Relaxed structures from a DFT study of F at the coincidence interface of Mo(110) with N-terminated wurtzite AlN(000-1)

They can include metastable forms and reference structures, such as a clean host or a free molecule. Learned potentials proposed many of the starting structures, and made any amorphous part.

A periodic cell (Al40FMo71N40), relaxed in r2SCAN with the first 32 atoms held:
152
Lattice="-2.7286 7.7175 0 -10.9142 0 0 -1.0442 -0.6612 23.7837" pbc="T T T"
N -10.884 4.419 20.343
N -5.427 4.419 20.343
N -8.123 -0.19 20.369
N -2.667 -0.19 20.369
N -10.875 1.337 20.422
N -5.418 1.337 20.422
N -8.164 2.907 20.392
N -2.707 2.907 20.392
N -13.583 5.993 20.377
N -8.126 5.993 20.377
Al -9.059 1.349 21.027
Al -3.602 1.349 21.027
Al -11.819 2.879 21.017
Al -6.362 2.879 21.017
Al -9.093 4.477 21.002
Al -3.636 4.477 21.002
Al -11.752 5.965 21.004
Al -6.295 5.965 21.004
Al -11.789 -0.212 21.061
Al -6.333 -0.212 21.061
Mo -10.664 1.088 23.52
Mo -5.207 1.088 23.52
Mo -7.94 1.014 23.633
Mo -2.483 1.014 23.633
Mo -8.805 3.602 23.628
Mo -3.348 3.602 23.628
Mo -9.786 6.134 23.608
Mo -4.329 6.134 23.608
Mo -11.526 3.683 23.651
Mo -6.069 3.683 23.651
Mo -12.526 6.201 23.652
Mo -7.07 6.201 23.652
Mo -7.8 0.449 1.999
Mo -10.516 0.458 2.019
Mo -5.058 0.457 2.022
Mo -2.341 0.453 2.002
Mo -11.408 3.011 2.011
Mo -8.697 3.006 2.018
Mo -5.952 3.011 2.013
Mo -3.241 3.004 2.016
Mo -12.345 5.585 2.034
Mo -9.596 5.602 2.036
Mo -6.883 5.588 2.034
Mo -4.14 5.601 2.041
Mo -9.599 1.741 4.241
Mo -3.241 6.894 4.249
Mo -6.871 1.749 4.251
Mo -4.14 1.739 4.251
Mo -1.422 1.745 4.26
Mo -10.509 4.311 4.252
Mo -7.789 4.322 4.256
Mo -5.039 4.312 4.261
Mo -2.322 4.319 4.252
Mo -11.416 6.89 4.258
Mo -8.694 6.899 4.253
Mo -5.965 6.888 4.257
Mo -10.497 0.471 6.492
Mo -7.78 0.477 6.476
Mo -5.042 0.472 6.498
Mo -2.309 0.473 6.491
Mo -3.231 3.031 6.518
Mo -11.409 3.051 6.465
Mo -8.688 3.056 6.484
Mo -5.965 3.057 6.457
Mo -12.325 5.61 6.468
Mo -9.597 5.637 6.505
Mo -6.854 5.622 6.471
Mo -4.14 5.618 6.499
Mo -1.415 1.746 8.743
Mo -9.615 1.774 8.7
Mo -6.897 1.771 8.667
Mo -4.153 1.786 8.714
Mo -10.509 4.346 8.689
Mo -2.303 4.34 8.7
Mo -7.805 4.364 8.692
Mo -5.04 4.354 8.705
Mo -8.651 6.901 8.722
Mo -3.19 6.893 8.707
Mo -11.364 6.937 8.761
Mo -5.936 6.938 8.758
Mo -7.671 0.468 10.846
Mo -6.111 3.165 10.829
Mo -10.474 0.472 10.923
Mo -2.234 0.542 10.862
Mo -11.5 3.045 10.917
Mo -8.809 3.092 10.862
Mo -3.265 3.051 10.907
Mo -4.047 5.589 10.921
Mo -12.186 5.669 10.893
Mo -6.71 5.652 10.933
Mo -9.49 5.657 11.007
F -5.532 1.153 11.304
N -0.898 -0.212 12.79
N -9.062 1.283 12.781
N -3.458 1.375 12.758
N -9.24 7.294 12.829
N -9.087 4.35 12.868
N -3.637 4.391 12.869
N -11.763 2.887 13.029
N -6.339 2.87 12.976
N -11.875 5.886 13.021
N -6.392 5.963 12.992
Al -5.398 1.227 13.193
Al -8.229 -0.292 13.526
Al -2.708 -0.203 13.489
Al -10.88 1.338 13.51
Al -8.119 2.827 13.522
Al -5.438 4.391 13.509
Al -13.65 5.933 13.507
Al -8.192 5.903 13.532
Al -2.645 2.878 13.563
Al -10.875 4.407 13.552
N -5.405 1.28 15.258
N -8.17 -0.213 15.406
N -2.685 -0.209 15.377
N -10.87 1.312 15.393
N -8.162 2.849 15.398
N -2.698 2.876 15.428
N -10.865 4.413 15.445
N -5.414 4.407 15.407
N -8.163 5.935 15.406
N -13.637 5.961 15.398
Al -6.321 2.824 15.93
Al -6.339 -0.211 15.954
Al -0.893 -0.214 16.004
Al -9.077 1.319 16.019
Al -3.642 1.319 15.967
Al -11.796 2.863 16.005
Al -9.065 4.401 16.021
Al -3.625 4.418 16.012
Al -11.814 5.956 15.995
Al -6.343 5.954 15.975
N -6.343 -0.203 17.861
N -0.89 -0.202 17.888
N -9.085 1.337 17.905
N -3.634 1.334 17.876
N -11.811 2.862 17.897
N -6.347 2.853 17.856
N -9.068 4.423 17.901
N -3.618 4.429 17.895
N -11.809 5.97 17.883
N -6.344 5.97 17.869
Al -8.143 -0.207 18.478
Al -2.695 -0.204 18.479
Al -10.885 1.329 18.512
Al -5.429 1.326 18.497
Al -8.151 2.881 18.49
Al -2.71 2.881 18.488
Al -10.888 4.418 18.466
Al -5.436 4.412 18.456
Al -13.609 5.975 18.489
Al -8.147 5.979 18.478

A periodic cell (Al40FMo71N40), relaxed in r2SCAN with the first 32 atoms held:
152
Lattice="-2.7286 7.7175 0 -10.9142 0 0 -1.0442 -0.6612 23.7837" pbc="T T T"
N -10.884 4.419 20.343
N -5.427 4.419 20.343
N -8.123 -0.19 20.369
N -2.667 -0.19 20.369
N -10.875 1.337 20.422
N -5.418 1.337 20.422
N -8.164 2.907 20.392
N -2.707 2.907 20.392
N -13.583 5.993 20.377
N -8.126 5.993 20.377
Al -9.059 1.349 21.027
Al -3.602 1.349 21.027
Al -11.819 2.879 21.017
Al -6.362 2.879 21.017
Al -9.093 4.477 21.002
Al -3.636 4.477 21.002
Al -11.752 5.965 21.004
Al -6.295 5.965 21.004
Al -11.789 -0.212 21.061
Al -6.333 -0.212 21.061
Mo -10.664 1.088 23.52
Mo -5.207 1.088 23.52
Mo -7.94 1.014 23.633
Mo -2.483 1.014 23.633
Mo -8.805 3.602 23.628
Mo -3.348 3.602 23.628
Mo -9.786 6.134 23.608
Mo -4.329 6.134 23.608
Mo -11.526 3.683 23.651
Mo -6.069 3.683 23.651
Mo -12.526 6.201 23.652
Mo -7.07 6.201 23.652
Mo -7.809 0.448 1.998
Mo -2.351 0.447 1.998
Mo -10.526 0.45 2.019
Mo -5.066 0.454 2.014
Mo -11.42 3.006 2.011
Mo -8.709 3.002 2.015
Mo -5.963 3.006 2.003
Mo -3.25 3.003 2.017
Mo -12.352 5.583 2.03
Mo -9.607 5.597 2.038
Mo -6.892 5.581 2.031
Mo -4.149 5.594 2.036
Mo -9.614 1.736 4.236
Mo -6.891 1.736 4.243
Mo -4.161 1.739 4.24
Mo -7.794 4.308 4.247
Mo -2.342 4.311 4.247
Mo -8.713 6.889 4.241
Mo -5.98 6.889 4.246
Mo -3.258 6.89 4.25
Mo -1.428 1.738 4.254
Mo -10.524 4.305 4.252
Mo -5.066 4.312 4.256
Mo -11.445 6.886 4.259
Mo -10.538 0.45 6.498
Mo -7.801 0.469 6.472
Mo -5.067 0.474 6.484
Mo -2.347 0.476 6.481
Mo -11.44 3.037 6.464
Mo -8.716 3.031 6.484
Mo -3.249 3.039 6.473
Mo -5.973 3.053 6.467
Mo -12.339 5.604 6.468
Mo -9.618 5.612 6.47
Mo -6.892 5.614 6.461
Mo -4.173 5.609 6.496
Mo -6.928 1.732 8.709
Mo -9.643 1.755 8.7
Mo -4.196 1.797 8.718
Mo -1.455 1.756 8.703
Mo -10.496 4.336 8.71
Mo -7.794 4.347 8.666
Mo -2.336 4.346 8.678
Mo -5.097 4.356 8.671
Mo -11.419 6.896 8.732
Mo -8.702 6.896 8.669
Mo -5.96 6.969 8.713
Mo -3.245 6.897 8.762
Mo -3.175 3.257 10.838
Mo -6.833 5.772 10.841
Mo -10.63 0.407 10.872
Mo -5.041 0.415 10.914
Mo -7.757 0.457 10.851
Mo -2.342 0.62 10.883
Mo -6.263 2.918 10.871
Mo -8.802 2.981 10.911
Mo -11.607 3.059 10.931
Mo -12.149 5.629 10.912
Mo -9.493 5.563 10.91
F -4.943 4.681 10.954
N -6.37 -0.198 12.813
N -0.884 -0.179 12.773
N -3.606 1.242 12.825
N -9.015 1.345 12.752
N -9.083 4.397 12.864
N -11.75 2.866 13.038
N -6.285 2.881 13.006
N -3.524 4.288 12.95
N -6.341 5.894 12.954
N -11.838 5.95 12.997
Al -2.692 -0.284 13.488
Al -8.166 -0.224 13.498
Al -10.844 1.33 13.501
Al -5.405 1.332 13.515
Al -8.081 2.887 13.526
Al -10.879 4.418 13.532
Al -5.334 4.396 13.502
Al -13.662 5.912 13.455
Al -8.137 5.947 13.472
Al -2.645 2.792 13.563
N -8.131 -0.199 15.382
N -2.662 -0.225 15.381
N -10.832 1.308 15.388
N -5.389 1.311 15.398
N -2.666 2.827 15.443
N -8.137 2.873 15.402
N -10.855 4.42 15.427
N -5.388 4.408 15.413
N -13.612 5.96 15.373
N -8.148 5.963 15.372
Al -6.327 -0.218 15.994
Al -0.863 -0.223 15.994
Al -9.049 1.331 16.014
Al -3.593 1.303 16.02
Al -11.768 2.856 15.998
Al -6.314 2.867 15.989
Al -9.056 4.425 16.002
Al -3.587 4.403 15.988
Al -6.325 5.949 15.971
Al -11.8 5.966 15.97
N -11.789 -0.203 17.882
N -6.335 -0.206 17.881
N -9.068 1.34 17.901
N -3.616 1.328 17.907
N -11.792 2.864 17.894
N -6.341 2.864 17.887
N -9.058 4.431 17.888
N -3.6 4.426 17.884
N -11.796 5.976 17.867
N -6.337 5.97 17.867
Al -8.137 -0.206 18.484
Al -2.678 -0.211 18.485
Al -10.873 1.329 18.509
Al -5.419 1.327 18.507
Al -8.149 2.889 18.495
Al -2.692 2.883 18.49
Al -10.878 4.423 18.461
Al -5.417 4.419 18.459
Al -13.595 5.974 18.483
Al -8.135 5.976 18.485

A periodic cell (Al40FMo71N40), relaxed in r2SCAN with the first 32 atoms held:
152
Lattice="-2.7286 7.7175 0 -10.9142 0 0 -1.0442 -0.6612 23.7837" pbc="T T T"
N -10.884 4.419 20.343
N -5.427 4.419 20.343
N -8.123 -0.19 20.369
N -2.667 -0.19 20.369
N -10.875 1.337 20.422
N -5.418 1.337 20.422
N -8.164 2.907 20.392
N -2.707 2.907 20.392
N -13.583 5.993 20.377
N -8.126 5.993 20.377
Al -9.059 1.349 21.027
Al -3.602 1.349 21.027
Al -11.819 2.879 21.017
Al -6.362 2.879 21.017
Al -9.093 4.477 21.002
Al -3.636 4.477 21.002
Al -11.752 5.965 21.004
Al -6.295 5.965 21.004
Al -11.789 -0.212 21.061
Al -6.333 -0.212 21.061
Mo -10.664 1.088 23.52
Mo -5.207 1.088 23.52
Mo -7.94 1.014 23.633
Mo -2.483 1.014 23.633
Mo -8.805 3.602 23.628
Mo -3.348 3.602 23.628
Mo -9.786 6.134 23.608
Mo -4.329 6.134 23.608
Mo -11.526 3.683 23.651
Mo -6.069 3.683 23.651
Mo -12.526 6.201 23.652
Mo -7.07 6.201 23.652
Mo -10.532 0.429 2.017
Mo -7.814 0.421 1.999
Mo -5.075 0.428 2.02
Mo -2.358 0.419 1.994
Mo -11.424 2.979 2.006
Mo -8.71 2.979 2.017
Mo -5.967 2.981 2.006
Mo -3.256 2.977 2.018
Mo -12.355 5.556 2.028
Mo -9.611 5.57 2.038
Mo -6.899 5.556 2.03
Mo -4.153 5.57 2.039
Mo -9.621 1.699 4.241
Mo -4.159 1.694 4.234
Mo -7.8 4.267 4.243
Mo -2.338 4.263 4.25
Mo -11.443 6.848 4.244
Mo -8.712 6.846 4.249
Mo -3.258 6.848 4.241
Mo -6.893 1.7 4.253
Mo -1.435 1.698 4.253
Mo -10.525 4.272 4.251
Mo -5.076 4.27 4.257
Mo -5.987 6.849 4.253
Mo -10.525 0.403 6.476
Mo -7.808 0.407 6.476
Mo -5.084 0.406 6.486
Mo -2.353 0.4 6.485
Mo -11.447 2.959 6.47
Mo -8.714 2.983 6.49
Mo -5.987 2.976 6.461
Mo -3.26 2.98 6.473
Mo -12.347 5.542 6.47
Mo -9.634 5.545 6.476
Mo -4.17 5.546 6.471
Mo -6.887 5.56 6.491
Mo -9.668 1.683 8.709
Mo -6.954 1.693 8.728
Mo -4.193 1.702 8.682
Mo -1.464 1.686 8.716
Mo -2.337 4.23 8.652
Mo -10.521 4.275 8.707
Mo -7.808 4.259 8.679
Mo -5.057 4.283 8.695
Mo -11.42 6.845 8.729
Mo -8.703 6.84 8.711
Mo -3.229 6.83 8.673
Mo -5.963 6.867 8.739
Mo -10.761 0.25 10.829
Mo -5.263 0.398 10.853
Mo -7.795 0.458 10.899
Mo -3.434 2.821 10.908
Mo -8.876 2.937 10.93
Mo -11.538 2.968 10.91
Mo -6.089 2.995 10.909
Mo -3.918 5.308 10.896
Mo -9.532 5.45 10.899
Mo -6.871 5.496 10.87
Mo -12.266 5.573 10.887
F -5.507 7.135 10.972
N -6.371 -0.151 12.838
N -0.803 -0.165 12.835
N -8.984 1.386 12.789
N -3.624 1.433 12.801
N -9.098 4.41 12.898
N -11.801 2.892 12.986
N -6.313 2.925 13.024
N -3.626 4.453 12.954
N -11.807 5.955 12.98
N -6.402 5.952 12.963
Al -2.675 -0.15 13.293
Al -8.162 -0.198 13.523
Al -10.836 1.365 13.474
Al -5.398 1.391 13.513
Al -10.887 4.424 13.535
Al -5.424 4.466 13.542
Al -13.609 6.001 13.521
Al -8.179 5.989 13.491
Al -8.092 2.913 13.558
Al -2.683 2.908 13.559
N -2.677 -0.165 15.296
N -8.144 -0.172 15.399
N -10.841 1.362 15.376
N -5.403 1.352 15.401
N -8.144 2.906 15.428
N -2.684 2.906 15.43
N -10.866 4.445 15.428
N -5.409 4.453 15.437
N -13.604 5.998 15.41
N -8.169 5.999 15.386
Al -6.333 6.02 15.945
Al -6.335 -0.177 16
Al -0.89 -0.172 15.959
Al -3.595 1.344 15.984
Al -9.065 1.363 16.019
Al -11.783 2.892 15.999
Al -6.324 2.902 16.005
Al -9.064 4.456 16.011
Al -3.607 4.456 16.01
Al -11.799 5.992 15.994
N -11.801 -0.178 17.865
N -6.34 -0.181 17.886
N -9.077 1.358 17.906
N -3.616 1.355 17.888
N -11.802 2.885 17.894
N -6.346 2.887 17.899
N -9.066 4.452 17.896
N -3.61 4.451 17.897
N -11.797 5.994 17.883
N -6.341 6.003 17.856
Al -8.14 -0.186 18.487
Al -2.683 -0.185 18.478
Al -10.883 1.345 18.503
Al -5.418 1.349 18.502
Al -8.155 2.906 18.495
Al -2.7 2.903 18.488
Al -10.883 4.439 18.466
Al -5.428 4.447 18.457
Al -13.603 6 18.479
Al -8.138 5.998 18.481

A periodic cell (Al40FMo72N40), relaxed in r2SCAN with the first 32 atoms held:
153
Lattice="-2.7286 7.7175 0 -10.9142 0 0 -1.0442 -0.6612 23.7837" pbc="T T T"
N -10.884 4.419 20.343
N -5.427 4.419 20.343
N -8.123 -0.19 20.369
N -2.667 -0.19 20.369
N -10.875 1.337 20.422
N -5.418 1.337 20.422
N -8.164 2.907 20.392
N -2.707 2.907 20.392
N -13.583 5.993 20.377
N -8.126 5.993 20.377
Al -9.059 1.349 21.027
Al -3.602 1.349 21.027
Al -11.819 2.879 21.017
Al -6.362 2.879 21.017
Al -9.093 4.477 21.002
Al -3.636 4.477 21.002
Al -11.752 5.965 21.004
Al -6.295 5.965 21.004
Al -11.789 -0.212 21.061
Al -6.333 -0.212 21.061
Mo -10.664 1.088 23.52
Mo -5.207 1.088 23.52
Mo -7.94 1.014 23.633
Mo -2.483 1.014 23.633
Mo -8.805 3.602 23.628
Mo -3.348 3.602 23.628
Mo -9.786 6.134 23.608
Mo -4.329 6.134 23.608
Mo -11.526 3.683 23.651
Mo -6.069 3.683 23.651
Mo -12.526 6.201 23.652
Mo -7.07 6.201 23.652
Mo -10.519 0.449 2.013
Mo -7.802 0.441 1.992
Mo -5.062 0.449 2.01
Mo -2.344 0.443 1.992
Mo -11.413 3.005 2
Mo -8.703 2.996 2.01
Mo -5.956 3.002 2.002
Mo -3.244 2.998 2.008
Mo -12.344 5.578 2.025
Mo -9.599 5.592 2.032
Mo -6.889 5.577 2.022
Mo -4.142 5.592 2.03
Mo -9.602 1.731 4.224
Mo -6.88 1.732 4.238
Mo -4.145 1.729 4.225
Mo -1.419 1.732 4.238
Mo -10.51 4.3 4.243
Mo -7.785 4.303 4.236
Mo -5.053 4.301 4.238
Mo -2.325 4.303 4.239
Mo -11.425 6.877 4.241
Mo -8.701 6.88 4.235
Mo -5.968 6.877 4.237
Mo -3.242 6.883 4.232
Mo -2.326 0.46 6.448
Mo -11.416 3.032 6.448
Mo -5.958 3.03 6.437
Mo -6.866 5.592 6.449
Mo -10.501 0.451 6.471
Mo -7.785 0.462 6.463
Mo -5.051 0.456 6.46
Mo -8.686 3.028 6.476
Mo -3.235 3.035 6.468
Mo -12.326 5.601 6.459
Mo -9.604 5.599 6.47
Mo -4.145 5.598 6.467
Mo -6.891 1.744 8.698
Mo -1.456 1.71 8.675
Mo -9.617 1.768 8.691
Mo -4.167 1.76 8.664
Mo -10.515 4.319 8.676
Mo -7.777 4.311 8.656
Mo -5.05 4.342 8.692
Mo -2.322 4.311 8.681
Mo -11.377 6.902 8.738
Mo -8.643 6.893 8.654
Mo -5.928 6.897 8.708
Mo -3.221 6.894 8.655
Mo -2.307 0.456 10.848
Mo -12.37 5.758 10.846
Mo -10.512 0.465 10.878
Mo -7.76 0.522 10.855
Mo -5.02 0.482 10.864
Mo -11.659 2.805 10.875
Mo -8.721 3.022 10.889
Mo -6.103 3.039 10.897
Mo -3.378 3.044 10.866
Mo -6.734 5.649 10.907
Mo -4.022 5.578 10.943
Mo -9.234 5.777 10.914
F -10.841 4.575 11.562
N -3.606 1.306 12.749
N -6.382 -0.241 12.779
N -0.939 -0.203 12.817
N -9.036 1.342 12.766
N -3.638 4.397 12.888
N -11.802 2.858 13.046
N -6.315 2.87 13.031
N -9.003 4.387 12.956
N -6.347 5.937 13.014
N -11.903 5.996 13.078
Al -8.194 -0.227 13.507
Al -2.718 -0.225 13.513
Al -10.883 1.334 13.502
Al -5.427 1.32 13.481
Al -2.676 2.866 13.526
Al -10.882 4.434 13.52
Al -5.422 4.402 13.543
Al -8.142 5.939 13.535
Al -13.661 5.961 13.535
Al -8.102 2.867 13.567
N -8.137 -0.19 15.396
N -2.692 -0.192 15.396
N -10.855 1.311 15.39
N -5.405 1.31 15.375
N -8.151 2.862 15.437
N -2.712 2.87 15.408
N -10.872 4.422 15.424
N -5.417 4.418 15.439
N -13.651 5.967 15.422
N -8.159 5.975 15.414
Al -6.342 -0.206 16.01
Al -0.89 -0.204 16.014
Al -9.07 1.328 16.028
Al -3.62 1.333 16.018
Al -11.796 2.869 15.981
Al -6.333 2.862 16
Al -9.073 4.423 16.007
Al -3.622 4.42 16.023
Al -11.812 5.97 15.968
Al -6.342 5.969 15.995
N -11.804 -0.194 17.894
N -6.344 -0.197 17.891
N -9.084 1.341 17.911
N -3.627 1.342 17.903
N -11.811 2.868 17.883
N -6.349 2.865 17.894
N -9.071 4.434 17.893
N -3.614 4.43 17.902
N -11.805 5.98 17.867
N -6.345 5.978 17.882
Al -8.148 -0.203 18.488
Al -2.69 -0.2 18.491
Al -10.887 1.337 18.512
Al -5.428 1.333 18.515
Al -8.16 2.89 18.497
Al -2.702 2.889 18.498
Al -10.89 4.426 18.46
Al -5.431 4.423 18.468
Al -13.603 5.981 18.486
Al -8.147 5.98 18.489

A periodic cell (Al40FMo72N40), relaxed in r2SCAN with the first 32 atoms held:
153
Lattice="-2.7286 7.7175 0 -10.9142 0 0 -1.0442 -0.6612 23.7837" pbc="T T T"
N -10.884 4.419 20.343
N -5.427 4.419 20.343
N -8.123 -0.19 20.369
N -2.667 -0.19 20.369
N -10.875 1.337 20.422
N -5.418 1.337 20.422
N -8.164 2.907 20.392
N -2.707 2.907 20.392
N -13.583 5.993 20.377
N -8.126 5.993 20.377
Al -9.059 1.349 21.027
Al -3.602 1.349 21.027
Al -11.819 2.879 21.017
Al -6.362 2.879 21.017
Al -9.093 4.477 21.002
Al -3.636 4.477 21.002
Al -11.752 5.965 21.004
Al -6.295 5.965 21.004
Al -11.789 -0.212 21.061
Al -6.333 -0.212 21.061
Mo -10.664 1.088 23.52
Mo -5.207 1.088 23.52
Mo -7.94 1.014 23.633
Mo -2.483 1.014 23.633
Mo -8.805 3.602 23.628
Mo -3.348 3.602 23.628
Mo -9.786 6.134 23.608
Mo -4.329 6.134 23.608
Mo -11.526 3.683 23.651
Mo -6.069 3.683 23.651
Mo -12.526 6.201 23.652
Mo -7.07 6.201 23.652
Mo -10.528 0.429 2.011
Mo -7.808 0.423 1.991
Mo -5.069 0.431 2.01
Mo -2.352 0.424 1.989
Mo -11.419 2.981 2.001
Mo -8.708 2.981 2.006
Mo -5.96 2.983 2
Mo -3.251 2.98 2.007
Mo -12.349 5.557 2.019
Mo -9.607 5.572 2.027
Mo -6.893 5.56 2.023
Mo -4.148 5.574 2.028
Mo -9.608 1.697 4.224
Mo -6.889 1.705 4.232
Mo -4.149 1.698 4.225
Mo -1.429 1.703 4.237
Mo -10.519 4.272 4.24
Mo -7.793 4.272 4.227
Mo -5.061 4.269 4.24
Mo -2.337 4.272 4.23
Mo -11.436 6.849 4.236
Mo -5.973 6.846 4.232
Mo -3.249 6.848 4.227
Mo -8.705 6.852 4.231
Mo -7.789 0.407 6.446
Mo -5.068 0.403 6.441
Mo -11.432 2.976 6.437
Mo -5.975 2.986 6.434
Mo -6.884 5.548 6.448
Mo -10.529 0.413 6.466
Mo -2.33 0.401 6.46
Mo -8.704 2.987 6.466
Mo -3.237 2.986 6.463
Mo -12.341 5.548 6.455
Mo -9.613 5.546 6.456
Mo -4.16 5.556 6.468
Mo -9.625 1.697 8.642
Mo -4.206 1.677 8.636
Mo -2.316 4.262 8.641
Mo -6.915 1.697 8.696
Mo -1.449 1.674 8.713
Mo -10.515 4.285 8.678
Mo -7.784 4.256 8.674
Mo -5.056 4.282 8.664
Mo -8.673 6.829 8.681
Mo -5.946 6.837 8.694
Mo -3.213 6.809 8.713
Mo -11.383 6.889 8.666
Mo -3.602 2.711 10.809
Mo -5.171 0.339 10.88
Mo -10.574 0.397 10.897
Mo -2.267 0.388 10.861
Mo -7.732 0.494 10.864
Mo -11.4 2.875 10.866
Mo -8.869 2.939 10.914
Mo -6.078 2.993 10.92
Mo -9.53 5.479 10.865
Mo -4.187 5.451 10.924
Mo -6.693 5.574 10.888
Mo -12.019 5.805 10.874
F -2.106 4.079 11.429
N -6.371 -0.155 12.825
N -0.902 -0.154 12.829
N -9.024 1.353 12.792
N -3.577 1.368 12.785
N -9.079 4.424 12.861
N -11.752 2.876 13.043
N -6.345 2.918 13.024
N -3.722 4.508 13.038
N -11.843 5.963 13.042
N -6.398 5.984 13.017
Al -8.171 -0.21 13.511
Al -2.714 -0.191 13.517
Al -10.862 1.362 13.524
Al -5.416 1.381 13.494
Al -2.677 2.951 13.524
Al -10.881 4.43 13.537
Al -13.651 6.001 13.541
Al -8.188 5.992 13.491
Al -8.128 2.899 13.555
Al -5.472 4.463 13.591
N -8.14 -0.166 15.398
N -2.689 -0.169 15.4
N -10.853 1.338 15.41
N -5.402 1.352 15.386
N -8.164 2.9 15.424
N -2.697 2.905 15.412
N -10.867 4.448 15.435
N -13.619 6.011 15.431
N -8.179 5.997 15.39
N -5.446 4.448 15.477
Al -6.34 -0.177 16.001
Al -0.885 -0.178 16.022
Al -9.07 1.354 16.029
Al -3.611 1.368 16.015
Al -11.793 2.893 15.99
Al -6.345 2.89 16.013
Al -9.075 4.454 16.019
Al -3.623 4.456 16.003
Al -11.801 5.997 15.99
Al -6.363 6.002 15.997
N -11.805 -0.18 17.9
N -6.343 -0.181 17.886
N -9.081 1.357 17.912
N -3.626 1.361 17.903
N -11.809 2.884 17.89
N -6.356 2.878 17.903
N -9.069 4.45 17.9
N -3.615 4.45 17.894
N -11.8 5.995 17.881
N -6.353 6 17.885
Al -8.144 -0.188 18.489
Al -2.692 -0.183 18.491
Al -5.426 1.347 18.513
Al -10.886 1.35 18.512
Al -8.161 2.904 18.502
Al -2.703 2.908 18.494
Al -10.889 4.438 18.465
Al -5.432 4.44 18.461
Al -13.604 5.994 18.486
Al -8.149 5.997 18.492

A periodic cell (Al40FMo71N40), relaxed in r2SCAN with the first 32 atoms held:
152
Lattice="-2.7286 7.7175 0 -10.9142 0 0 -1.0442 -0.6612 23.7837" pbc="T T T"
N -10.884 4.419 20.343
N -5.427 4.419 20.343
N -8.123 -0.19 20.369
N -2.667 -0.19 20.369
N -10.875 1.337 20.422
N -5.418 1.337 20.422
N -8.164 2.907 20.392
N -2.707 2.907 20.392
N -13.583 5.993 20.377
N -8.126 5.993 20.377
Al -9.059 1.349 21.027
Al -3.602 1.349 21.027
Al -11.819 2.879 21.017
Al -6.362 2.879 21.017
Al -9.093 4.477 21.002
Al -3.636 4.477 21.002
Al -11.752 5.965 21.004
Al -6.295 5.965 21.004
Al -11.789 -0.212 21.061
Al -6.333 -0.212 21.061
Mo -10.664 1.088 23.52
Mo -5.207 1.088 23.52
Mo -7.94 1.014 23.633
Mo -2.483 1.014 23.633
Mo -8.805 3.602 23.628
Mo -3.348 3.602 23.628
Mo -9.786 6.134 23.608
Mo -4.329 6.134 23.608
Mo -11.526 3.683 23.651
Mo -6.069 3.683 23.651
Mo -12.526 6.201 23.652
Mo -7.07 6.201 23.652
Mo -10.524 0.427 2.018
Mo -7.809 0.426 1.993
Mo -5.068 0.429 2.012
Mo -2.357 0.429 1.999
Mo -11.418 2.979 2.006
Mo -8.706 2.98 2.009
Mo -5.951 2.981 2.006
Mo -3.248 2.983 2.018
Mo -12.349 5.555 2.03
Mo -9.613 5.573 2.035
Mo -6.894 5.559 2.025
Mo -4.149 5.575 2.031
Mo -9.614 1.697 4.244
Mo -6.885 1.703 4.24
Mo -4.144 1.705 4.249
Mo -1.424 1.703 4.243
Mo -10.518 4.269 4.248
Mo -7.79 4.269 4.226
Mo -5.061 4.269 4.244
Mo -2.337 4.272 4.248
Mo -5.968 6.847 4.25
Mo -3.251 6.848 4.23
Mo -8.705 6.852 4.238
Mo -11.442 6.838 4.255
Mo -5.971 2.981 6.44
Mo -6.889 5.547 6.447
Mo -10.525 0.405 6.464
Mo -7.787 0.397 6.451
Mo -5.067 0.407 6.453
Mo -2.336 0.409 6.466
Mo -11.453 2.985 6.472
Mo -8.694 2.98 6.46
Mo -3.234 2.988 6.487
Mo -12.349 5.537 6.476
Mo -9.615 5.54 6.456
Mo -4.143 5.552 6.487
Mo -9.614 1.698 8.633
Mo -1.431 1.648 8.7
Mo -6.909 1.688 8.69
Mo -4.189 1.691 8.677
Mo -7.78 4.249 8.665
Mo -10.507 4.259 8.654
Mo -5.029 4.284 8.658
Mo -8.667 6.829 8.679
Mo -5.961 6.83 8.687
Mo -3.232 6.823 8.684
Mo -11.391 6.874 8.668
Mo -11.37 2.846 10.828
F -2.225 4.157 10.791
Mo -9.531 5.455 10.837
Mo -4.173 5.464 10.76
Mo -5.215 0.271 10.889
Mo -10.576 0.412 10.909
Mo -2.264 0.377 10.861
Mo -7.732 0.511 10.871
Mo -3.656 2.646 10.936
Mo -8.868 2.925 10.911
Mo -6.084 2.978 10.915
Mo -6.682 5.571 10.899
Mo -11.946 5.836 10.902
N -6.372 -0.148 12.848
N -0.903 -0.137 12.829
N -9.038 1.37 12.792
N -3.583 1.354 12.811
N -9.086 4.429 12.851
N -3.667 4.456 12.903
N -11.808 2.934 12.974
N -6.347 2.912 13.026
N -11.845 5.98 13.041
N -6.4 5.969 13.011
Al -8.178 -0.194 13.511
Al -2.715 -0.205 13.509
Al -10.894 1.406 13.493
Al -5.421 1.378 13.501
Al -2.676 2.941 13.53
Al -10.892 4.444 13.515
Al -5.434 4.452 13.537
Al -13.66 5.992 13.49
Al -8.194 5.991 13.491
Al -8.13 2.913 13.552
N -8.147 -0.159 15.396
N -2.692 -0.169 15.391
N -10.864 1.359 15.384
N -5.404 1.354 15.392
N -8.163 2.908 15.421
N -2.7 2.909 15.411
N -10.872 4.45 15.418
N -5.425 4.45 15.437
N -13.631 6.005 15.392
N -8.18 5.998 15.389
Al -6.344 -0.175 16
Al -0.885 -0.174 15.997
Al -9.077 1.364 16.018
Al -3.613 1.366 16.012
Al -11.797 2.903 15.993
Al -6.34 2.898 15.999
Al -9.08 4.458 16.015
Al -3.621 4.459 16.005
Al -11.81 5.999 15.972
Al -6.358 5.996 15.981
N -11.803 -0.178 17.883
N -6.345 -0.18 17.885
N -9.085 1.36 17.904
N -3.625 1.361 17.901
N -11.811 2.887 17.889
N -6.355 2.885 17.894
N -9.073 4.452 17.896
N -3.616 4.452 17.892
N -11.806 5.996 17.869
N -6.351 5.998 17.874
Al -8.148 -0.186 18.484
Al -2.691 -0.185 18.485
Al -10.887 1.351 18.51
Al -5.428 1.35 18.509
Al -8.162 2.907 18.498
Al -2.704 2.908 18.495
Al -10.891 4.442 18.464
Al -5.433 4.442 18.463
Al -13.605 5.998 18.485
Al -8.149 5.998 18.489
